Relaxed point defects in AlN4Ti4 (P63/mmc)

Each is one defect in a periodic cell, named by the atoms that it adds and removes. Nearby atoms may have rearranged, and its site needn't be the most stable one. Unless it was free, the lattice is the bulk crystal's, which may come from another functional.

One Al vacancy (Al35N144Ti144), relaxed in r2SCAN:
323
Lattice="-8.9117 0 0 4.4558 -7.7177 0 0 0 47.7898" pbc="T T T"
Al -2.995 -5.187 0
Al 2.995 -5.187 0
Al -4.456 -2.573 0.014
Al -1.461 -2.53 0
Al 1.461 -2.53 0
Al -5.99 0 0
Al -2.922 0 0
N -1.484 -6.002 1.122
N 1.484 -6.002 1.122
N -5.942 -3.43 1.136
N -2.97 -3.43 1.136
N 0 -3.431 1.122
N -4.456 -0.857 1.136
N -4.456 -5.896 1.21
N -7.334 -0.911 1.21
N -1.578 -0.911 1.21
Ti -3.037 -6.899 2.357
Ti 3.037 -6.899 2.357
Ti 0 -6.848 2.442
Ti -1.475 -4.294 2.442
Ti 1.475 -4.294 2.442
Ti 0 -1.638 2.357
Ti -4.456 -4.254 2.455
Ti -5.912 -1.732 2.455
Ti -3 -1.732 2.455
N -1.488 -7.711 3.618
N 1.488 -7.711 3.618
N -2.966 -5.151 3.618
N 2.966 -5.151 3.618
N 0 -5.145 3.606
N -4.456 -2.573 3.64
N -1.478 -2.574 3.618
N 1.478 -2.574 3.618
N 0 0 3.588
Ti -4.456 -6.033 4.797
Ti -1.459 -5.988 4.808
Ti 1.459 -5.988 4.808
Ti 0 -3.46 4.808
Ti -5.907 -3.41 4.834
Ti -3.005 -3.41 4.834
Ti -4.456 -0.897 4.834
Ti -7.453 -0.842 4.797
Ti -1.459 -0.842 4.797
N -2.973 -6.861 6.077
N 0 -6.855 6.082
N 2.973 -6.861 6.077
N -4.456 -4.291 6.088
N -1.481 -4.29 6.082
N 1.481 -4.29 6.082
N -5.944 -1.713 6.088
N -2.967 -1.713 6.088
N 0 -1.713 6.077
Ti -2.971 -5.147 7.32
Ti 2.971 -5.147 7.32
Ti -1.484 -2.571 7.32
Ti 1.484 -2.571 7.32
Ti -5.943 0 7.32
Ti -2.969 0 7.32
Ti 0 0 7.345
Ti 0 -5.145 7.353
Ti -4.456 -2.573 7.362
N -4.456 -6.003 8.544
N -1.487 -6.003 8.544
N 1.487 -6.003 8.544
N -5.943 -3.431 8.546
N -2.969 -3.431 8.546
N 0 -3.429 8.544
N -7.427 -0.857 8.544
N -4.456 -0.856 8.546
N -1.485 -0.857 8.544
Ti -2.97 -6.86 9.698
Ti 0 -6.863 9.698
Ti 2.97 -6.86 9.698
Ti -4.456 -4.291 9.699
Ti -1.487 -4.286 9.698
Ti 1.487 -4.286 9.698
Ti -5.944 -1.713 9.699
Ti -2.968 -1.713 9.699
Ti 0 -1.716 9.698
Al -2.971 -5.146 11.942
Al 0 -5.145 11.941
Al 2.971 -5.146 11.942
Al -4.456 -2.573 11.941
Al -1.485 -2.572 11.942
Al 1.485 -2.572 11.942
Al -5.941 0 11.942
Al -2.97 0 11.942
Al 0 0 11.941
Ti -2.97 -6.86 14.184
Ti 0 -6.86 14.184
Ti 2.97 -6.86 14.184
Ti -4.456 -4.288 14.184
Ti -1.485 -4.288 14.184
Ti 1.485 -4.288 14.184
Ti -5.941 -1.715 14.184
Ti -2.971 -1.715 14.184
Ti 0 -1.715 14.184
N -4.456 -6.002 15.338
N -1.486 -6.003 15.338
N 1.486 -6.003 15.338
N -5.942 -3.43 15.339
N -2.97 -3.43 15.339
N 0 -3.43 15.338
N -7.426 -0.858 15.338
N -4.456 -0.857 15.339
N -1.486 -0.858 15.338
Ti -2.971 -5.145 16.553
Ti 0 -5.145 16.551
Ti 2.971 -5.145 16.553
Ti -4.456 -2.573 16.552
Ti -1.485 -2.573 16.553
Ti 1.485 -2.573 16.553
Ti -5.941 0 16.553
Ti -2.97 0 16.553
Ti 0 0 16.552
N -2.971 -6.86 17.799
N 0 -6.86 17.799
N 2.971 -6.86 17.799
N -4.456 -4.288 17.799
N -1.485 -4.288 17.799
N 1.485 -4.288 17.799
N -5.941 -1.715 17.799
N -2.97 -1.715 17.799
N 0 -1.715 17.799
Ti -4.456 -6.004 19.074
Ti -1.484 -6.002 19.074
Ti 1.484 -6.002 19.074
Ti -5.939 -3.429 19.074
Ti -2.972 -3.429 19.074
Ti 0 -3.432 19.074
Ti -7.428 -0.857 19.074
Ti -4.456 -0.859 19.074
Ti -1.484 -0.857 19.074
N -2.971 -5.145 20.267
N 0 -5.145 20.267
N 2.971 -5.145 20.267
N -4.456 -2.573 20.267
N -1.485 -2.573 20.267
N 1.485 -2.573 20.267
N -5.941 0 20.267
N -2.971 0 20.267
N 0 0 20.267
Ti -2.972 -6.861 21.438
Ti 0 -6.858 21.437
Ti 2.972 -6.861 21.438
Ti -4.456 -4.286 21.437
Ti -1.484 -4.289 21.437
Ti 1.484 -4.289 21.437
Ti -5.94 -1.716 21.437
Ti -2.972 -1.716 21.437
Ti 0 -1.713 21.438
N -4.456 -6.003 22.767
N -1.485 -6.003 22.767
N 1.485 -6.003 22.767
N -5.941 -3.43 22.767
N -2.971 -3.43 22.767
N 0 -3.43 22.767
N -7.426 -0.857 22.767
N -4.456 -0.858 22.767
N -1.485 -0.857 22.767
Al -2.971 -5.145 23.895
Al 0 -5.145 23.895
Al 2.971 -5.145 23.895
Al -4.456 -2.573 23.895
Al -1.485 -2.573 23.895
Al 1.485 -2.573 23.895
Al -5.941 0 23.895
Al -2.971 0 23.895
Al 0 0 23.895
N -2.971 -6.86 25.023
N 0 -6.86 25.023
N 2.971 -6.86 25.023
N -4.456 -4.288 25.023
N -1.485 -4.288 25.023
N 1.485 -4.288 25.023
N -5.941 -1.715 25.023
N -2.971 -1.715 25.023
N 0 -1.715 25.023
Ti -4.456 -6.005 26.352
Ti -1.484 -6.002 26.352
Ti 1.484 -6.002 26.352
Ti -5.94 -3.429 26.352
Ti -2.972 -3.429 26.352
Ti 0 -3.432 26.352
Ti -7.428 -0.857 26.352
Ti -4.456 -0.859 26.352
Ti -1.484 -0.857 26.352
N -2.971 -5.145 27.523
N 0 -5.145 27.523
N 2.971 -5.145 27.523
N -4.456 -2.573 27.523
N -1.485 -2.573 27.523
N 1.485 -2.573 27.523
N -5.941 0 27.523
N -2.971 0 27.523
N 0 0 27.523
Ti -2.972 -6.861 28.716
Ti 0 -6.858 28.716
Ti 2.972 -6.861 28.716
Ti -4.456 -4.286 28.716
Ti -1.484 -4.289 28.716
Ti 1.484 -4.289 28.716
Ti -5.94 -1.716 28.716
Ti -2.972 -1.716 28.716
Ti 0 -1.713 28.716
N -4.456 -6.003 29.99
N -1.485 -6.003 29.991
N 1.485 -6.003 29.991
N -5.941 -3.43 29.99
N -2.971 -3.43 29.99
N 0 -3.43 29.991
N -7.426 -0.858 29.99
N -4.456 -0.858 29.99
N -1.485 -0.858 29.99
Ti -2.971 -5.145 31.236
Ti 0 -5.145 31.238
Ti 2.971 -5.145 31.236
Ti -4.456 -2.573 31.239
Ti -1.485 -2.573 31.236
Ti 1.485 -2.573 31.236
Ti -5.941 0 31.236
Ti -2.97 0 31.236
Ti 0 0 31.238
N -2.97 -6.86 32.451
N 0 -6.861 32.451
N 2.97 -6.86 32.451
N -4.456 -4.288 32.451
N -1.486 -4.287 32.451
N 1.486 -4.287 32.451
N -5.941 -1.715 32.451
N -2.97 -1.715 32.451
N 0 -1.715 32.451
Ti -4.456 -6.003 33.606
Ti -1.485 -6.003 33.606
Ti 1.485 -6.003 33.606
Ti -5.941 -3.43 33.606
Ti -2.971 -3.43 33.606
Ti 0 -3.43 33.606
Ti -7.426 -0.858 33.606
Ti -4.456 -0.858 33.606
Ti -1.485 -0.858 33.606
Al -2.971 -5.145 35.847
Al 0 -5.145 35.849
Al 2.971 -5.145 35.847
Al -4.456 -2.573 35.849
Al -1.485 -2.572 35.847
Al 1.485 -2.572 35.847
Al -5.941 0 35.847
Al -2.97 0 35.847
Al 0 0 35.849
Ti -4.456 -6.001 38.092
Ti -1.488 -6.004 38.09
Ti 1.488 -6.004 38.09
Ti -5.943 -3.431 38.092
Ti -2.968 -3.431 38.092
Ti 0 -3.427 38.09
Ti -7.425 -0.858 38.092
Ti -4.456 -0.855 38.092
Ti -1.486 -0.858 38.092
N -2.971 -6.86 39.246
N 0 -6.862 39.244
N 2.971 -6.86 39.246
N -4.456 -4.289 39.245
N -1.487 -4.287 39.244
N 1.487 -4.287 39.244
N -5.942 -1.714 39.245
N -2.969 -1.714 39.245
N 0 -1.715 39.246
Ti 0 -5.145 40.428
Ti -4.456 -2.573 40.437
Ti 0 0 40.445
Ti -2.971 -5.146 40.47
Ti 2.971 -5.146 40.47
Ti -1.485 -2.571 40.47
Ti 1.485 -2.571 40.47
Ti -5.943 0 40.47
Ti -2.969 0 40.47
N -4.456 -6.005 41.713
N -1.489 -6.005 41.701
N 1.489 -6.005 41.701
N -5.936 -3.427 41.708
N -2.975 -3.427 41.708
N 0 -3.426 41.701
N -7.429 -0.856 41.713
N -4.456 -0.863 41.708
N -1.483 -0.856 41.713
Ti -2.997 -6.876 42.992
Ti 2.997 -6.876 42.992
Ti 0 -6.821 42.956
Ti -4.456 -4.257 42.981
Ti -1.451 -4.307 42.956
Ti 1.451 -4.307 42.956
Ti -5.915 -1.73 42.981
Ti -2.997 -1.73 42.981
Ti 0 -1.684 42.992
N 0 -5.145 44.15
N -5.934 -5.144 44.172
N -2.978 -5.144 44.172
N -7.422 -2.567 44.172
N -4.456 -2.573 44.184
N -1.49 -2.567 44.172
N -5.944 -0.007 44.172
N -2.968 -0.007 44.172
N 0 0 44.202
Ti -1.456 -5.986 45.335
Ti 1.456 -5.986 45.335
Ti 0 -3.464 45.335
Ti -5.93 -3.424 45.348
Ti -2.981 -3.424 45.348
Ti -4.456 -0.87 45.348
Ti -4.456 -6.08 45.433
Ti -7.493 -0.819 45.433
Ti -1.418 -0.819 45.433
N -2.878 -6.807 46.58
N 2.878 -6.807 46.58
N 0 -1.822 46.58
N 0 -6.861 46.654
N -4.456 -4.287 46.668
N -1.486 -4.287 46.654
N 1.486 -4.287 46.654
N -5.94 -1.716 46.668
N -2.971 -1.716 46.668
Al 0 -5.145 47.775
